Relaxed point defects in PbIn2Te4 (R-3m)

Each is one defect in a periodic cell, named by the atoms that it adds and removes. Nearby atoms may have rearranged, and its site needn't be the most stable one. Unless it was free, the lattice is the bulk crystal's, which may come from another functional.

Pb in place of one In atom (In13Pb8Te28, charge -1), relaxed in r2SCAN+rVV10:
49
Lattice="-11.1457 3.861 0 -2.2291 11.583 0 0 -5.148 -15.0561" pbc="T T T"
Pb -2.252 -1.221 -15.027
Pb -4.44 2.562 -15.037
Pb -11.18 6.406 -15.043
Te -8.919 -0.009 -13.191
Te -4.507 0 -13.172
Te -11.125 3.838 -13.185
Te -6.702 3.879 -13.183
Te -2.232 3.867 -13.163
Te -8.914 7.714 -13.196
Te -4.45 7.712 -13.17
In -8.929 -0.005 -10.484
In -4.473 0.002 -10.467
In -2.25 3.849 -10.457
In -11.166 3.866 -10.483
In -6.73 3.876 -10.483
In -8.903 7.724 -10.5
In -4.473 7.699 -10.468
Te -2.247 -1.28 -9.203
Te -8.955 2.578 -9.196
Te -4.509 2.584 -9.195
Te -11.142 6.446 -9.205
Te -6.712 6.438 -9.168
Te -2.241 6.437 -9.169
Te -8.933 10.289 -9.199
Te -2.199 3.509 -6.003
Te -4.667 7.876 -5.964
Te -10.825 11.727 -6.026
Te -4.442 0.008 -5.825
Te -11.067 3.789 -5.821
Te -6.64 3.926 -5.815
Te -8.98 7.704 -5.82
Pb -2.188 6.41 -4.743
In -8.825 2.551 -4.571
In -4.451 2.568 -4.57
In -11.166 6.352 -4.55
In -6.714 6.511 -4.573
In -8.887 10.297 -4.575
In -4.454 10.32 -4.574
Te -8.92 2.55 -1.859
Te -4.436 2.592 -1.853
Te -6.666 6.437 -1.858
Te -8.923 10.307 -1.859
Te -4.46 10.288 -1.859
Te -11.176 6.453 -1.84
Te -2.239 6.464 -1.764
Pb -0.009 0.002 -0.017
Pb -6.7 3.839 -0.025
Pb -8.895 7.718 -0.021
Pb -6.68 11.595 -0.002

In in place of one Te atom (In15Pb7Te27, charge +1), relaxed in r2SCAN+rVV10:
49
Lattice="-11.1457 3.861 0 -2.2291 11.583 0 0 -5.148 -15.0561" pbc="T T T"
Pb -11.392 6.299 -14.881
Pb -4.368 2.692 -14.471
Pb -2.162 -1.204 -14.387
Te -8.904 7.538 -13.5
Te -8.867 -0.001 -13.361
Te -6.785 4.068 -13.256
Te -10.824 3.763 -13.135
Te -2.118 4.168 -13.094
Te -4.496 7.637 -13.093
Te -4.586 -0.002 -12.991
In -8.95 7.705 -10.757
In -8.939 -0.018 -10.637
In -6.71 3.861 -10.535
In -11.13 3.828 -10.419
In -2.246 3.842 -10.386
In -4.486 7.685 -10.374
In -4.498 -0.023 -10.271
Te -11.086 6.446 -9.277
Te -6.822 6.446 -9.269
Te -9.03 10.191 -9.287
Te -8.885 2.506 -9.238
Te -4.519 2.618 -9.164
Te -2.194 6.463 -9.194
Te -2.211 -1.282 -9.14
Te -2.161 3.817 -6.018
Te -4.469 7.754 -6.044
Te -6.712 3.851 -5.864
Te -4.492 -0.023 -5.809
Te -11.096 3.859 -5.794
Te -8.925 7.752 -5.794
Te -11.195 11.547 -5.737
In -4.394 2.62 -4.727
In -6.632 6.486 -4.708
In -11.177 6.454 -4.58
In -4.457 10.251 -4.648
In -8.893 2.547 -4.522
In -8.959 10.315 -4.503
In -2.382 6.367 -4.445
Te -4.184 2.888 -1.997
Te -6.214 6.415 -1.994
Te -11.252 6.836 -1.869
Te -4.275 9.993 -1.929
Te -8.968 2.529 -1.787
Te -8.925 10.454 -1.777
In -3.155 5.84 -1.715
Pb -6.417 11.704 -0.402
Pb -11.194 4.137 -0.258
Pb -8.611 7.656 -0.308
Pb -6.673 3.779 -0.132

In in place of one Te atom (In15Pb7Te27, charge +3), relaxed in r2SCAN+rVV10:
49
Lattice="-11.1457 3.861 0 -2.2291 11.583 0 0 -5.148 -15.0561" pbc="T T T"
Pb -11.353 6.422 -14.889
Pb -2.296 -1.101 -14.413
Pb -4.073 2.424 -14.432
Te -8.856 7.408 -13.466
Te -9.01 -0.097 -13.359
Te -6.422 3.94 -13.404
Te -4.585 7.771 -13.222
Te -10.941 3.796 -13.143
Te -2.16 4.316 -13.145
Te -4.697 -0.085 -12.842
In -8.947 7.742 -10.717
In -8.907 0.015 -10.631
In -6.621 3.901 -10.628
In -4.445 7.805 -10.467
In -11.113 3.867 -10.398
In -2.215 3.914 -10.418
In -4.464 0.016 -10.121
Te -6.742 6.479 -9.372
Te -8.805 2.575 -9.332
Te -11.09 6.492 -9.27
Te -4.471 2.702 -9.168
Te -2.208 6.536 -9.236
Te -9.034 10.223 -9.24
Te -2.158 -1.268 -9.082
Te -6.744 3.803 -5.903
Te -2.188 3.865 -5.935
Te -4.445 7.653 -5.945
Te -4.495 -0.092 -5.782
Te -8.935 7.703 -5.805
Te -11.142 3.846 -5.74
Te -11.223 11.518 -5.662
In -4.441 2.568 -4.757
In -6.684 6.403 -4.685
In -4.464 10.192 -4.592
In -8.901 2.559 -4.5
In -11.181 6.444 -4.54
In -2.327 6.371 -4.458
In -8.953 10.24 -4.472
Te -4.329 2.778 -2.009
In -3.556 5.628 -1.988
Te -6.412 6.349 -1.944
Te -11.334 6.963 -1.857
Te -4.303 9.784 -1.882
Te -9.018 2.583 -1.76
Te -8.994 10.423 -1.749
Pb -6.433 11.562 -0.485
Pb -0.188 0.341 -0.418
Pb -8.732 7.677 -0.104
Pb -6.75 3.727 -0.021

In in place of one Te atom (In15Pb7Te27, charge -1), relaxed in r2SCAN+rVV10:
49
Lattice="-11.1457 3.861 0 -2.2291 11.583 0 0 -5.148 -15.0561" pbc="T T T"
Pb -4.321 2.586 -15.032
Pb -11.185 6.491 -14.953
Pb -2.277 6.46 -14.707
Te -4.46 -0.061 -13.316
Te -11.13 3.846 -13.218
Te -6.638 3.842 -13.247
Te -8.894 7.772 -13.241
Te -8.878 0.094 -13.101
Te -4.602 7.716 -13.074
Te -2.212 3.81 -13.034
In -4.498 -0.005 -10.616
In -11.149 3.785 -10.508
In -6.726 3.947 -10.538
In -9.094 7.707 -10.537
In -8.843 0.014 -10.303
In -4.6 7.789 -10.256
In -2.352 3.771 -10.226
In -2.272 6.462 -9.689
Te -2.316 -1.126 -9.207
Te -4.682 2.462 -9.208
Te -8.886 2.675 -9.2
Te -11.192 6.313 -9.19
Te -6.906 6.465 -9.205
Te -8.81 10.236 -9.223
Te -11.106 3.86 -5.85
Te -2.199 3.88 -5.865
Te -4.398 7.735 -5.876
Te -11.121 11.578 -5.868
Te -4.413 0.003 -5.821
Te -6.654 3.859 -5.834
Te -8.886 7.737 -5.85
In -11.115 6.447 -4.558
In -6.653 6.45 -4.586
In -8.887 10.312 -4.554
In -8.889 2.58 -4.532
In -4.419 2.589 -4.549
In -2.203 6.456 -4.541
In -4.413 10.315 -4.533
Te -4.532 2.62 -1.85
Te -11.071 6.33 -1.853
Te -6.588 6.526 -1.883
Te -9.005 10.338 -1.852
Te -9.073 2.587 -1.831
Te -2.157 6.347 -1.849
Te -4.382 10.341 -1.826
Pb -6.839 3.934 -0.055
Pb -6.68 11.564 -0.072
Pb -2.175 3.731 -0.008
Pb -8.88 7.723 -0.036

In in place of one Te atom (In15Pb7Te27, charge -3), loosely relaxed in r2SCAN+rVV10:
49
Lattice="-11.1457 3.861 0 -2.2291 11.583 0 0 -5.148 -15.0561" pbc="T T T"
Pb -6.823 -1.26 -14.967
Pb -8.88 2.505 -14.969
Pb -2.226 6.431 -14.709
Te -4.452 -0.01 -13.323
Te -2.186 3.717 -13.204
Te -11.13 3.834 -13.232
Te -6.679 3.919 -13.202
Te -8.954 7.721 -13.22
Te -4.564 7.767 -13.184
Te -8.895 0.042 -13.011
In -4.517 -0.031 -10.589
In -11.178 3.842 -10.483
In -6.761 3.848 -10.455
In -9.027 7.668 -10.467
In -2.347 4.279 -10.443
In -4.167 7.511 -10.387
In -11.573 11.281 -10.197
Te -2.302 -1.265 -9.341
Te -4.538 2.512 -9.339
Te -8.964 2.567 -9.263
Te -11.302 6.419 -9.32
Te -6.781 6.44 -9.297
Te -8.895 10.254 -9.285
In -2.464 6.322 -8.41
Te -4.406 0.07 -5.898
Te -11.084 3.89 -5.871
Te -6.629 3.91 -5.881
Te -2.138 3.892 -5.853
Te -8.879 7.743 -5.903
Te -4.405 7.798 -5.879
Te -11.065 11.651 -5.882
In -8.85 2.633 -4.553
In -4.415 2.63 -4.575
In -6.661 6.496 -4.59
In -2.166 6.506 -4.603
In -8.852 10.33 -4.618
In -11.08 6.453 -4.523
In -4.435 10.369 -4.54
Te -9.017 2.578 -1.866
Te -4.532 2.645 -1.87
Te -6.649 6.43 -1.891
Te -2.261 6.421 -1.906
Te -8.878 10.19 -1.92
Te -11.058 6.313 -1.824
Te -4.382 10.428 -1.834
Pb -2.167 3.799 -0.061
Pb -11.114 11.551 -0.072
Pb -4.46 7.815 -0.002
Pb -6.697 11.622 -0.046

In in place of one Te atom (In15Pb7Te27, charge +2, atomic moments summing to 0.6 μB), relaxed in r2SCAN+rVV10:
49
Lattice="-11.1457 3.861 0 -2.2291 11.583 0 0 -5.148 -15.0561" pbc="T T T"
Pb -11.37 6.398 -14.889
Pb -4.235 2.553 -14.47
Pb -2.266 -1.13 -14.393
Te -8.865 7.46 -13.499
Te -8.95 -0.075 -13.356
Te -6.621 3.987 -13.326
Te -4.617 7.718 -13.154
Te -10.903 3.789 -13.149
Te -2.152 4.249 -13.112
Te -4.668 -0.034 -12.894
In -8.932 7.736 -10.753
In -8.905 0.016 -10.628
In -6.657 3.895 -10.571
In -11.11 3.86 -10.415
In -2.221 3.885 -10.4
In -4.447 7.754 -10.42
In -4.467 0.007 -10.174
Te -8.838 2.553 -9.279
Te -11.071 6.481 -9.286
Te -6.772 6.476 -9.32
Te -9.024 10.211 -9.259
Te -4.487 2.675 -9.153
Te -2.186 6.511 -9.216
Te -2.165 -1.266 -9.105
Te -2.188 3.81 -5.987
Te -4.484 7.669 -5.991
Te -6.756 3.807 -5.875
Te -4.515 -0.083 -5.811
Te -11.122 3.832 -5.771
Te -8.943 7.7 -5.793
Te -11.227 11.516 -5.683
In -4.439 2.571 -4.757
In -6.68 6.415 -4.671
In -11.195 6.422 -4.556
In -4.475 10.205 -4.642
In -8.915 2.53 -4.481
In -2.373 6.333 -4.48
In -8.969 10.251 -4.486
Te -4.293 2.791 -2.017
In -3.364 5.674 -1.871
Te -6.318 6.398 -1.946
Te -11.339 6.913 -1.866
Te -4.255 9.877 -1.929
Te -8.973 10.419 -1.763
Te -9.019 2.604 -1.746
Pb -6.426 11.579 -0.479
Pb -0.173 0.342 -0.306
Pb -8.712 7.636 -0.174
Pb -6.703 3.758 -0.086

In in place of one Pb atom (In15Pb6Te28, charge +1), relaxed in r2SCAN+rVV10:
49
Lattice="-11.1457 3.861 0 -2.2291 11.583 0 0 -5.148 -15.0561" pbc="T T T"
In -11.146 -1.267 -15.052
Pb -8.87 2.582 -15.033
Pb -11 6.333 -15.019
Pb -6.796 6.368 -15.004
Te -8.976 -0.1 -13.374
Te -2.189 3.927 -13.428
Te -4.394 7.674 -13.409
Te -11.186 3.741 -13.221
Te -8.9 7.809 -13.17
Te -4.508 0.086 -13.104
Te -6.648 3.832 -13.143
In -2.291 3.871 -10.681
In -4.488 7.694 -10.657
In -8.99 -0.006 -10.624
In -11.189 3.851 -10.515
In -8.962 7.72 -10.465
In -4.5 -0.005 -10.4
In -6.727 3.854 -10.436
Te -2.253 -1.362 -9.26
Te -8.983 2.533 -9.253
Te -11.258 6.448 -9.304
Te -2.29 6.419 -9.349
Te -4.434 2.627 -9.218
Te -6.687 6.477 -9.246
Te -9.039 10.328 -9.228
Te -8.949 7.665 -5.85
Te -4.34 -0.04 -5.838
Te -6.692 3.81 -5.823
Te -2.125 3.841 -5.771
Te -4.393 7.758 -5.814
Te -11.124 11.655 -5.802
Te -11.085 3.873 -5.716
In -8.878 10.294 -4.664
In -4.419 2.568 -4.602
In -6.653 6.436 -4.641
In -2.189 6.436 -4.552
In -8.888 2.598 -4.4
In -11.094 6.421 -4.388
In -4.386 10.298 -4.443
Te -8.892 10.216 -1.959
Te -4.453 2.468 -1.896
Te -6.718 6.44 -1.934
Te -2.172 6.537 -1.846
Te -4.379 10.393 -1.695
Te -9.002 2.616 -1.648
Te -11.201 6.385 -1.64
Pb -6.577 3.896 -0.078
Pb -4.491 7.705 -0.063
Pb -2.388 3.968 -0.012
